Relaxed structures from a DFT study of the etch step *Al + *OH + HF(g) → *Al-F + H2O(g) (HF turning OH into H2O) on hydroxylated α-Al2O3(0001), with 5.1 terminal OH and 5.1 bridging OH per nm²

They can include metastable forms and reference structures, such as a clean host or a free molecule. Learned potentials proposed many of the starting structures, and made any amorphous part.

A slab (Al56FH27O97), relaxed in r2SCAN+rVV10 with the first 56 atoms held:
181
Lattice="12.5758 0 0 -6.2879 10.891 0 0 0 25" pbc="T T F"
H 12.078 0.426 6.001
H 7.579 1.984 6.002
H 3.086 3.545 6.004
H -1.402 5.098 6.001
H 6.686 6.653 6.001
H 2.189 8.203 6
H -2.3 9.76 6
O 7.993 1.371 6.608
O 3.509 2.935 6.607
O -0.982 4.489 6.608
O 7.103 6.043 6.608
O 2.608 7.594 6.608
O -1.886 9.149 6.608
O 6.199 10.703 6.608
H 1.772 1.181 8.071
H 9.855 2.739 8.071
H 5.36 4.297 8.069
H 0.868 5.855 8.068
H -3.622 7.409 8.069
H 4.464 8.963 8.069
H -0.028 10.52 8.068
Al 7.934 1.521 8.303
Al 3.443 3.078 8.303
Al -1.048 4.633 8.303
Al 7.036 6.189 8.303
Al 2.545 7.744 8.303
Al -1.947 9.3 8.302
Al 6.138 10.855 8.303
O 1.209 1.086 8.858
O 9.293 2.642 8.858
O 4.803 4.198 8.859
O 0.311 5.755 8.858
O -4.18 7.31 8.858
O 3.904 8.866 8.857
O -0.588 10.422 8.857
O 10.981 0.625 9.012
O 3.784 1.529 9.037
O 6.489 2.181 9.012
O -0.707 3.085 9.038
O 1.997 3.737 9.011
O 7.378 4.64 9.038
O -2.493 5.293 9.012
O 2.887 6.196 9.038
O 5.591 6.848 9.012
O -1.605 7.752 9.038
O 1.1 8.405 9.012
O 6.479 9.307 9.038
O -3.392 9.96 9.012
O 1.988 10.864 9.038
Al 5.336 1.127 9.858
Al 0.844 2.683 9.858
Al 8.929 4.239 9.858
Al 4.438 5.794 9.858
Al -0.054 7.351 9.858
Al -4.545 8.906 9.858
Al 3.539 10.462 9.858
Al 2.732 0.521 10.203
Al 10.817 2.076 10.203
Al 6.325 3.632 10.203
Al 1.834 5.188 10.202
Al -2.658 6.744 10.202
Al 5.427 8.3 10.203
Al 0.936 9.856 10.202
O 4.305 0.079 11.097
O 6.746 0.548 11.127
O 9.608 0.965 11.141
O -0.187 1.636 11.098
O 2.254 2.104 11.128
O 5.116 2.52 11.14
O 7.898 3.191 11.099
O 10.339 3.66 11.129
O 0.624 4.075 11.141
O 3.407 4.747 11.097
O 5.849 5.216 11.129
O 8.709 5.631 11.141
O -1.086 6.303 11.098
O 1.356 6.771 11.127
O 4.218 7.187 11.14
O 6.999 7.859 11.098
O -3.136 8.327 11.128
O -0.273 8.744 11.139
O 2.509 9.414 11.097
O 4.95 9.884 11.129
O -4.765 10.299 11.141
Al 12.561 0.005 11.956
Al 8.069 1.559 11.954
Al 3.578 3.116 11.954
Al -0.914 4.673 11.955
Al 7.171 6.228 11.955
Al 2.68 7.784 11.953
Al -1.811 9.339 11.954
Al 5.406 1.03 12.461
Al 0.913 2.588 12.463
Al 8.998 4.142 12.461
Al 4.507 5.698 12.462
Al 0.017 7.254 12.461
Al -4.476 8.811 12.462
Al 3.61 10.366 12.462
O 8.359 0.07 13.274
O 11.221 0.489 13.291
O 1.085 0.957 13.319
O 3.867 1.626 13.272
O 6.731 2.043 13.286
O 9.172 2.513 13.324
O -0.628 3.182 13.28
O 2.238 3.601 13.287
O 4.68 4.068 13.319
O 7.463 4.737 13.281
O -2.255 5.155 13.29
O 0.187 5.624 13.318
O 2.969 6.293 13.275
O 5.833 6.711 13.289
O 8.273 7.179 13.32
O -1.523 7.851 13.273
O 1.34 8.266 13.285
O 3.782 8.735 13.318
O 6.562 9.406 13.277
O -3.151 9.823 13.288
O -0.71 10.291 13.318
Al 2.657 0.515 14.218
Al 10.743 2.07 14.224
Al 6.249 3.624 14.219
Al 1.759 5.182 14.22
Al -2.729 6.741 14.215
Al 5.353 8.296 14.22
Al 0.862 9.847 14.219
Al 8.139 1.458 14.551
Al 3.647 3.02 14.551
Al -0.845 4.578 14.554
Al 7.239 6.135 14.555
Al 2.751 7.687 14.552
Al -1.742 9.246 14.553
Al -6.234 10.803 14.557
O 6.984 0.41 15.403
O 9.69 1.057 15.381
O 2.493 1.966 15.397
O 5.196 2.612 15.374
O -1.999 3.531 15.418
O 0.704 4.171 15.375
O 6.089 5.079 15.407
O 8.794 5.73 15.385
O 1.598 6.636 15.405
O 4.301 7.281 15.377
O -2.895 8.191 15.404
O -0.193 8.837 15.377
O 5.189 9.749 15.407
O -4.684 10.394 15.377
O -0.309 1.508 15.576
O 7.764 3.048 15.564
O 3.282 4.611 15.568
O -1.208 6.178 15.553
O 6.877 7.727 15.569
O 2.381 9.282 15.554
O -2.108 10.837 15.566
Al 5.54 1.068 16.117
Al 1.057 2.63 16.122
Al 9.113 4.17 16.093
Al 4.642 5.735 16.119
Al 0.155 7.294 16.117
Al -4.339 8.85 16.119
Al 3.741 10.399 16.12
H -1.77 6.095 16.339
H 11.704 1.411 16.363
H 7.219 2.934 16.36
H 2.734 4.499 16.364
H 6.32 7.624 16.358
H 1.837 9.181 16.353
H -2.662 10.734 16.357
F 8.985 4.206 17.741
O 5.483 1.23 17.808
O 1.064 2.822 17.809
O 4.591 5.898 17.811
O 0.077 7.434 17.81
O -4.389 9.008 17.811
O 3.643 10.509 17.811
H 5.927 0.65 18.425
H 1.466 2.215 18.428
H 4.974 5.277 18.429
H 0.493 6.828 18.422
H -3.956 8.424 18.431
H 4.057 9.908 18.428
